Relaxed structures from a DFT study of one Ne atom on free-standing graphene with a six-atom hole (one ring) whose 6 rim atoms each carry one H

They can include metastable forms, forms that only their symmetry keeps from distorting, and reference structures, such as a clean host or a free molecule. Many lattices were held, and may come from another functional. Learned potentials proposed many of the starting structures, and made any amorphous part.

A sheet (66 C, 6 H and 1 Ne atoms), relaxed in r2SCAN+rVV10:
73
Lattice="14.7365 0 0 -7.3683 12.7622 0 0 0 14" pbc="T T F"
C 6.154 9.2 5.65
C 8.59 9.2 5.643
C -4.895 9.923 5.642
C 7.371 9.862 5.639
H 7.371 10.94 5.634
C -4.86 11.309 5.637
H -5.793 11.848 5.627
C -3.677 12.033 5.648
C 3.692 0.716 5.655
C 6.149 0.701 5.656
C 8.595 0.701 5.662
C 11.052 0.716 5.669
H 1.576 0.901 5.667
H 13.168 0.9 5.679
C 2.509 1.44 5.663
C 4.921 1.415 5.656
C 7.372 1.409 5.659
C 9.823 1.415 5.665
C 12.235 1.44 5.674
H 0.003 1.809 5.679
C 2.473 2.826 5.665
C 4.918 2.83 5.659
C 7.372 2.833 5.659
C 9.827 2.83 5.664
C 12.271 2.826 5.672
C 0.004 2.886 5.674
C -1.214 3.549 5.672
C 1.222 3.549 5.669
C 3.695 3.541 5.662
C 6.149 3.541 5.659
C 8.595 3.541 5.66
C 11.05 3.541 5.666
C -1.224 4.963 5.666
C 1.231 4.964 5.665
C 3.69 4.961 5.661
C 6.147 4.954 5.658
C 8.597 4.954 5.658
C 11.054 4.961 5.663
C -2.456 5.67 5.663
C 0.004 5.668 5.664
C 2.463 5.67 5.662
C 4.914 5.666 5.659
C 7.372 5.659 5.656
C 9.83 5.666 5.659
C -2.454 7.082 5.659
C 0.004 7.089 5.661
C 2.462 7.082 5.659
C 4.913 7.079 5.657
C 7.372 7.081 5.653
C 9.832 7.079 5.654
C -3.678 7.787 5.655
C -1.221 7.794 5.658
C 1.228 7.794 5.66
C 3.686 7.787 5.657
C 6.145 7.785 5.654
C 8.599 7.785 5.651
C -3.674 9.208 5.651
C -1.219 9.207 5.656
C 1.227 9.207 5.659
C 3.681 9.207 5.658
C -2.451 9.918 5.653
C 0.004 9.916 5.658
C 2.458 9.918 5.66
C 4.902 9.923 5.657
C -2.447 11.333 5.652
C 0.004 11.339 5.658
C 2.454 11.333 5.662
C 4.867 11.309 5.665
H 5.8 11.848 5.67
C -1.219 12.047 5.656
C 1.226 12.047 5.661
C 3.684 12.033 5.666
Ne -6.554 11.431 8.373

A sheet (66 C, 6 H and 1 Ne atoms), relaxed in r2SCAN+rVV10:
73
Lattice="14.7365 0 0 -7.3683 12.7622 0 0 0 14" pbc="T T F"
C 3.688 0.724 5.995
C 6.146 0.71 6.002
C 8.591 0.71 6.002
C 11.049 0.724 5.996
H 1.572 0.909 5.986
H 13.165 0.909 5.986
C 2.505 1.448 5.992
C 4.918 1.424 6
C 7.368 1.417 6.003
C 9.819 1.424 6
C 12.232 1.448 5.992
H 0 1.817 5.984
C 2.47 2.834 5.995
C 4.914 2.839 6.001
C 7.368 2.841 6.003
C 9.823 2.839 6.001
C 12.267 2.834 5.995
C 0 2.894 5.991
C 3.691 3.55 6
C 6.145 3.55 6.003
C 8.591 3.55 6.003
C 11.046 3.549 6
C -1.218 3.557 5.995
C 1.218 3.557 5.995
C -1.227 4.972 6
C 1.227 4.972 6
C 3.686 4.97 6.002
C 6.144 4.963 6.003
C 8.593 4.963 6.003
C 11.05 4.97 6.002
C -2.459 5.678 6.002
C 0 5.676 6.001
C 2.459 5.678 6.002
C 4.91 5.675 6.003
C 7.368 5.668 6.003
C 9.826 5.675 6.003
C -2.458 7.091 6.003
C 0 7.098 6.003
C 2.458 7.091 6.003
C 4.909 7.087 6.002
C 7.368 7.09 6.001
C 9.828 7.087 6.002
C -3.682 7.796 6.002
C -1.225 7.803 6.003
C 1.225 7.803 6.003
C 3.682 7.796 6.002
C 6.141 7.794 6
C 8.595 7.794 6
C -3.678 9.216 6
C -1.223 9.216 6.003
C 1.223 9.216 6.003
C 3.678 9.216 6
C 6.15 9.209 5.996
C 8.586 9.209 5.995
C -4.899 9.931 5.995
C -2.454 9.927 6.001
C 0 9.924 6.003
C 2.454 9.927 6.001
C 4.899 9.931 5.996
C 7.368 9.871 5.992
H 7.368 10.949 5.985
C -4.863 11.318 5.992
C -2.451 11.342 6
C 0 11.348 6.003
C 2.451 11.342 6
C 4.863 11.317 5.993
H -5.797 11.856 5.986
H 5.796 11.856 5.988
C -3.681 12.041 5.995
C 3.68 12.041 5.996
C -1.223 12.056 6.002
C 1.223 12.056 6.002
Ne -0.003 0.006 8.016

A sheet (66 C, 6 H and 1 Ne atoms), relaxed in r2SCAN+rVV10:
73
Lattice="14.7365 0 0 -7.3683 12.7622 0 0 0 14" pbc="T T F"
Ne -7.364 12.759 5.972
C 3.688 0.722 8.016
C 6.146 0.707 8.003
C 8.591 0.708 8.003
C 11.049 0.722 8.014
H 1.572 0.906 8.028
H 13.165 0.906 8.026
C 2.505 1.446 8.021
C 4.918 1.421 8.007
C 7.368 1.415 8.001
C 9.819 1.421 8.006
C 12.232 1.445 8.02
H 0 1.814 8.028
C 2.47 2.832 8.015
C 4.914 2.836 8.005
C 7.369 2.839 8
C 9.823 2.836 8.004
C 12.267 2.831 8.014
C 0.001 2.892 8.021
C 3.691 3.547 8.007
C 6.145 3.547 8.001
C 8.592 3.547 8
C 11.046 3.547 8.007
C -1.218 3.554 8.014
C 1.218 3.554 8.015
C -1.227 4.969 8.006
C 1.228 4.969 8.007
C 3.687 4.967 8.003
C 6.144 4.96 8
C 8.593 4.96 8
C 11.051 4.967 8.003
C -2.459 5.676 8.003
C 0 5.673 8.004
C 2.46 5.676 8.003
C 4.911 5.672 8.001
C 7.369 5.666 8
C 9.826 5.672 8.001
C -2.458 7.088 8.001
C 0 7.095 8
C 2.458 7.088 8.001
C 4.909 7.085 8.003
C 7.369 7.087 8.004
C 9.828 7.085 8.003
C -3.682 7.793 8.003
C -1.225 7.8 7.999
C 1.225 7.8 7.999
C 3.682 7.793 8.003
C 6.141 7.791 8.006
C 8.596 7.791 8.007
C -3.678 9.214 8.006
C -1.223 9.213 8
C 1.223 9.214 8
C 3.678 9.213 8.006
C 6.151 9.206 8.014
C 8.586 9.206 8.015
C -4.899 9.929 8.015
C -2.454 9.924 8.004
C 0 9.922 7.999
C 2.454 9.924 8.003
C 4.899 9.929 8.014
C 7.368 9.869 8.019
H 7.368 10.946 8.024
C -4.863 11.315 8.021
C -2.45 11.339 8.007
C 0 11.346 8.001
C 2.451 11.339 8.006
C 4.864 11.315 8.019
H -5.797 11.854 8.028
H 5.797 11.854 8.025
C -3.681 12.039 8.016
C 3.681 12.039 8.014
C -1.222 12.053 8.003
C 1.223 12.053 8.003
